Relaxed structures from a DFT study of F on C's site next to a vacancy of Si in SiC (P63mc)

They can include metastable forms and reference structures, such as a clean host or a free molecule. Learned potentials proposed many of the starting structures, and made any amorphous part.

A periodic cell (C199FSi199, charge -1), relaxed in r2SCAN:
399
Lattice="15.3894 0 0 -7.6947 13.3276 0 0 0 20.1543" pbc="T T T"
Si 6.156 0.001 -0.001
Si 4.618 2.666 -0.002
Si 7.695 2.666 -0.001
Si 6.156 5.332 -0.001
Si 9.233 5.331 0
Si 1.54 7.998 -0.002
Si 4.617 7.997 -0.001
Si 7.694 7.997 0
Si 10.771 7.996 -0.001
Si -3.078 10.662 -0.001
Si 0.001 10.663 -0.001
Si 3.078 10.662 -0.001
Si 6.155 10.662 0
Si 9.232 10.661 -0.001
C 3.078 -0.001 1.887
C 6.155 0 1.889
C 9.232 -0.001 1.886
C 12.31 -0.001 1.886
C 1.539 2.665 1.885
C 4.617 2.666 1.889
C 7.693 2.666 1.888
C 10.771 2.666 1.886
C 13.849 2.665 1.882
C 0 5.332 1.885
C 3.08 5.332 1.888
C 6.156 5.331 1.89
C 9.232 5.331 1.889
C 12.309 5.332 1.885
C -4.619 7.997 1.888
C -1.54 7.998 1.887
C 1.539 7.997 1.889
C 4.617 7.997 1.89
C 7.694 7.997 1.89
C -6.156 10.661 1.888
C -3.079 10.662 1.889
C -0.001 10.662 1.889
C 3.077 10.661 1.888
C 6.155 10.661 1.889
C 7.694 13.326 1.885
Si -0.003 1.774 2.508
Si 3.079 1.775 2.511
Si 6.157 1.777 2.52
Si 9.232 1.776 2.519
Si 12.309 1.776 2.514
Si -1.543 4.442 2.508
Si 1.54 4.444 2.507
Si 4.618 4.443 2.519
Si 7.696 4.442 2.522
Si 10.771 4.442 2.52
Si -3.08 7.109 2.516
Si -0.001 7.111 2.511
Si 3.079 7.11 2.519
Si 6.156 7.109 2.522
Si 9.233 7.107 2.522
Si -4.618 9.773 2.52
Si -1.54 9.774 2.519
Si 1.539 9.775 2.52
Si 4.617 9.775 2.522
Si 7.694 9.774 2.522
Si -6.156 12.437 2.516
Si -3.078 12.439 2.519
Si 0 12.439 2.52
Si 3.076 12.439 2.519
Si 6.154 12.438 2.52
C -0.002 1.776 4.403
C 3.081 1.774 4.413
C 6.154 1.777 4.416
C 9.229 1.775 4.409
C 12.306 1.774 4.408
C -1.542 4.442 4.403
C 1.541 4.444 4.407
C 4.617 4.443 4.417
C 7.695 4.442 4.417
C 10.772 4.442 4.412
C -3.079 7.111 4.407
C -0.001 7.113 4.413
C 3.078 7.108 4.417
C 6.155 7.108 4.417
C 9.233 7.107 4.417
C -4.618 9.773 4.415
C -1.54 9.774 4.415
C 1.537 9.773 4.416
C 4.616 9.775 4.417
C 7.693 9.774 4.417
C -6.154 12.437 4.407
C -3.079 12.439 4.415
C -0.002 12.438 4.415
C 3.074 12.437 4.409
C 6.155 12.44 4.412
Si 6.155 -0.001 5.041
Si 9.233 0 5.043
Si 1.542 2.658 4.996
Si 4.62 2.666 5.039
Si 7.697 2.664 5.044
Si 10.767 2.663 5.045
Si 13.836 2.658 5.017
Si -0.006 5.338 4.996
Si 3.082 5.334 5.035
Si 6.16 5.332 5.042
Si 9.237 5.33 5.047
Si 12.307 5.336 5.038
Si -1.547 7.998 5.038
Si 1.54 8 5.039
Si 4.619 8 5.042
Si 7.696 7.998 5.044
Si 10.771 7.996 5.042
Si -3.081 10.661 5.04
Si -0.001 10.663 5.041
Si 3.078 10.665 5.044
Si 6.156 10.666 5.047
Si 9.232 10.661 5.042
Si -4.62 13.32 5.039
Si 4.611 13.325 5.045
Si 7.696 13.322 5.038
C 0.009 0.001 6.909
C 3.075 0.003 6.929
C 6.153 0 6.929
C 12.301 0.002 6.91
C 1.54 2.666 6.927
C 4.611 2.666 6.929
C 7.692 2.665 6.928
C 10.769 2.657 6.91
C 13.833 2.656 6.929
C -3.073 5.339 6.909
C 0.001 5.332 6.927
C 3.078 5.332 6.931
C 6.156 5.331 6.93
C 9.238 5.328 6.933
C -4.618 7.996 6.928
C -1.538 7.993 6.929
C 1.536 7.992 6.929
C 4.617 7.998 6.93
C 7.694 7.997 6.93
C -6.157 10.662 6.928
C -3.079 10.662 6.928
C -0.002 10.66 6.929
C 3.076 10.661 6.928
C 6.155 10.668 6.933
C 1.535 13.325 6.927
Si -0.03 3.537 7.229
Si 1.523 0.873 7.551
Si 4.616 0.885 7.56
Si 7.697 0.888 7.562
Si 10.779 0.893 7.563
Si 13.847 0.851 7.619
Si 9.245 3.547 7.577
Si 3.084 3.56 7.556
Si 6.16 3.553 7.561
Si 12.277 3.57 7.619
Si -1.561 6.214 7.551
Si 1.547 6.223 7.556
Si 4.625 6.225 7.561
Si 7.702 6.218 7.564
Si 10.779 6.214 7.577
Si -3.084 8.883 7.559
Si -0.004 8.887 7.56
Si 3.079 8.89 7.561
Si 6.158 8.893 7.564
Si 9.235 8.886 7.564
Si -4.622 11.547 7.559
Si -1.54 11.55 7.56
Si 1.54 11.553 7.562
Si 4.616 11.565 7.577
Si 7.693 11.56 7.577
C 13.854 0.715 9.381
C 1.521 0.908 9.446
C 10.77 0.887 9.449
C 12.163 3.644 9.381
C -1.532 6.195 9.446
C 4.614 0.887 9.456
C 7.689 0.886 9.455
C 9.202 3.544 9.463
C 3.066 3.556 9.456
C 6.141 3.555 9.454
F 0.239 3.692 9.538
C 1.534 6.209 9.456
C 4.614 6.218 9.456
C 7.693 6.22 9.456
C 10.77 6.253 9.465
C -3.078 8.883 9.454
C -0.003 8.884 9.456
C 3.071 8.873 9.454
C 6.155 8.884 9.456
C 9.235 8.886 9.456
C -1.541 11.55 9.455
C 1.533 11.548 9.455
C 4.592 11.529 9.463
C 7.722 11.532 9.465
C -4.619 11.552 9.454
Si 9.248 0.009 10.074
Si 12.35 0.031 10.058
Si 15.323 0.011 10.07
Si 4.631 2.658 10.085
Si 7.692 2.665 10.08
Si 10.818 2.684 10.058
Si 3.088 5.337 10.093
Si 6.161 5.331 10.079
Si 9.244 5.322 10.073
Si 12.287 5.268 10.07
Si -1.544 8.001 10.083
Si 1.539 8.014 10.085
Si 4.619 8.001 10.079
Si 7.696 7.998 10.077
Si 10.763 7.998 10.083
Si -3.077 10.663 10.08
Si 0.001 10.668 10.079
Si 3.076 10.661 10.08
Si 6.153 10.676 10.073
Si 9.23 10.654 10.083
Si -4.616 13.322 10.083
Si -1.534 13.326 10.079
Si 1.669 2.584 10.156
Si -0.006 5.485 10.156
C 0.002 -0.001 11.968
C 3.075 0.001 11.968
C 6.155 -0.001 11.968
C 9.234 0.001 11.965
C 12.314 0.003 11.962
C 1.535 2.672 11.973
C 4.616 2.665 11.97
C 7.692 2.664 11.97
C 10.776 2.666 11.962
C -3.078 5.334 11.968
C 0.003 5.325 11.973
C 3.08 5.333 11.972
C 6.157 5.331 11.968
C 9.235 5.331 11.967
C -4.616 8.001 11.972
C -1.54 7.994 11.968
C 1.538 7.997 11.97
C 4.617 7.998 11.968
C 7.696 7.997 11.968
C -6.152 10.661 11.972
C -3.079 10.662 11.968
C -0.002 10.662 11.968
C 3.075 10.662 11.97
C 6.156 10.664 11.967
C -1.524 2.674 12.105
Si -0.058 1.788 12.584
Si 3.085 1.77 12.611
Si 6.164 1.776 12.6
Si 9.252 1.783 12.587
Si 12.357 1.804 12.564
Si -1.559 4.388 12.584
Si 1.543 4.445 12.609
Si 4.624 4.443 12.601
Si 7.703 4.441 12.594
Si 10.783 4.432 12.589
Si -3.084 7.093 12.595
Si -0.003 7.118 12.611
Si 3.082 7.114 12.601
Si 6.159 7.11 12.596
Si 9.236 7.105 12.595
Si -4.62 9.772 12.601
Si -1.54 9.775 12.598
Si 1.542 9.781 12.6
Si 4.619 9.782 12.594
Si 7.693 9.778 12.595
Si -6.172 12.442 12.595
Si -3.078 12.438 12.598
Si 0.007 12.443 12.595
Si 3.092 12.453 12.587
Si 6.152 12.454 12.589
C 0.026 1.763 14.507
C 3.082 1.777 14.497
C 6.155 1.777 14.495
C 9.231 1.777 14.491
C 12.294 1.768 14.5
C 1.536 4.442 14.496
C 4.617 4.443 14.495
C 7.695 4.443 14.493
C 10.775 4.443 14.495
C -1.538 4.472 14.507
C -3.08 7.113 14.494
C 0.002 7.112 14.497
C 3.078 7.109 14.495
C 6.156 7.109 14.493
C 9.234 7.108 14.494
C -4.616 9.774 14.497
C -1.539 9.774 14.494
C 1.538 9.774 14.495
C 4.617 9.774 14.493
C 7.695 9.774 14.494
C -6.152 12.435 14.494
C -3.078 12.439 14.494
C 0 12.439 14.493
C 3.076 12.437 14.491
C 6.157 12.442 14.495
Si 0.004 0.003 15.116
Si 6.157 0 15.114
Si 9.238 0.003 15.11
Si 12.309 0.009 15.111
Si -1.539 2.666 15.07
Si 1.533 2.656 15.121
Si 4.619 2.665 15.117
Si 7.7 2.665 15.112
Si 10.779 2.659 15.111
Si -3.073 5.333 15.116
Si -0.012 5.331 15.121
Si 3.076 5.33 15.117
Si 6.16 5.332 15.114
Si 9.24 5.328 15.112
Si -4.616 7.996 15.114
Si -1.544 7.997 15.115
Si 1.54 8 15.117
Si 4.619 8 15.114
Si 7.697 7.998 15.113
Si -6.156 10.663 15.114
Si -3.079 10.662 15.115
Si 0 10.664 15.114
Si 3.079 10.668 15.112
Si 6.156 10.67 15.112
Si -4.62 13.324 15.115
C 3.078 0.001 17.006
C 6.156 0 17.005
C 9.234 0 17.004
C -1.538 2.666 16.992
C 1.543 2.669 17.011
C 4.617 2.666 17.007
C 7.695 2.666 17.005
C 10.769 2.667 17.008
C 0.004 5.334 17.011
C 3.079 5.332 17.006
C 6.156 5.332 17.005
C 9.232 5.332 17.006
C 12.308 5.334 17.011
C -4.618 7.997 17.007
C -1.539 7.997 17.006
C 1.54 7.997 17.007
C 4.617 7.997 17.005
C 7.694 7.997 17.005
C -6.156 10.662 17.007
C -3.078 10.663 17.006
C 0 10.663 17.005
C 3.078 10.662 17.005
C 6.155 10.661 17.006
C 4.617 13.325 17.008
C 7.695 13.323 17.011
Si 1.536 0.889 17.633
Si 4.617 0.889 17.634
Si 7.697 0.889 17.633
Si 10.775 0.89 17.631
Si 13.849 0.892 17.626
Si -0.005 3.552 17.628
Si 3.078 3.555 17.636
Si 6.158 3.554 17.634
Si 9.236 3.554 17.634
Si 12.314 3.552 17.626
Si -1.541 6.217 17.633
Si 1.539 6.22 17.636
Si 4.618 6.221 17.634
Si 7.696 6.22 17.634
Si 10.772 6.218 17.635
Si -3.079 8.884 17.634
Si 0 8.886 17.634
Si 3.079 8.887 17.634
Si 6.156 8.887 17.634
Si 9.233 8.885 17.634
Si -4.618 11.55 17.634
Si -1.539 11.551 17.634
Si 1.54 11.552 17.633
Si 4.618 11.553 17.634
Si 7.693 11.551 17.635
C 1.539 0.888 19.531
C 4.617 0.889 19.531
C 7.694 0.889 19.53
C 10.772 0.888 19.53
C 13.85 0.889 19.528
C 0 3.554 19.529
C 3.079 3.556 19.533
C 6.155 3.555 19.531
C 9.232 3.555 19.532
C 12.311 3.554 19.528
C -1.539 6.22 19.531
C 1.541 6.221 19.533
C 4.618 6.22 19.531
C 7.694 6.22 19.532
C 10.77 6.221 19.532
C -3.079 8.885 19.531
C 0 8.885 19.531
C 3.078 8.885 19.531
C 6.155 8.885 19.532
C 9.232 8.885 19.531
C 4.617 11.549 19.532
C 7.694 11.548 19.532
C -4.617 11.55 19.531
C -1.539 11.551 19.532
C 1.539 11.55 19.53
Si 15.387 -0.001 20.149
Si 1.538 2.666 20.147
Si 13.848 2.665 20.146
Si -0.001 5.331 20.147
Si 12.309 5.33 20.149
Si 3.077 0 20.151
Si 9.234 0.001 20.152
Si 12.311 0 20.15
Si 10.772 2.666 20.15
Si 3.08 5.332 20.152
Si -1.539 7.997 20.151
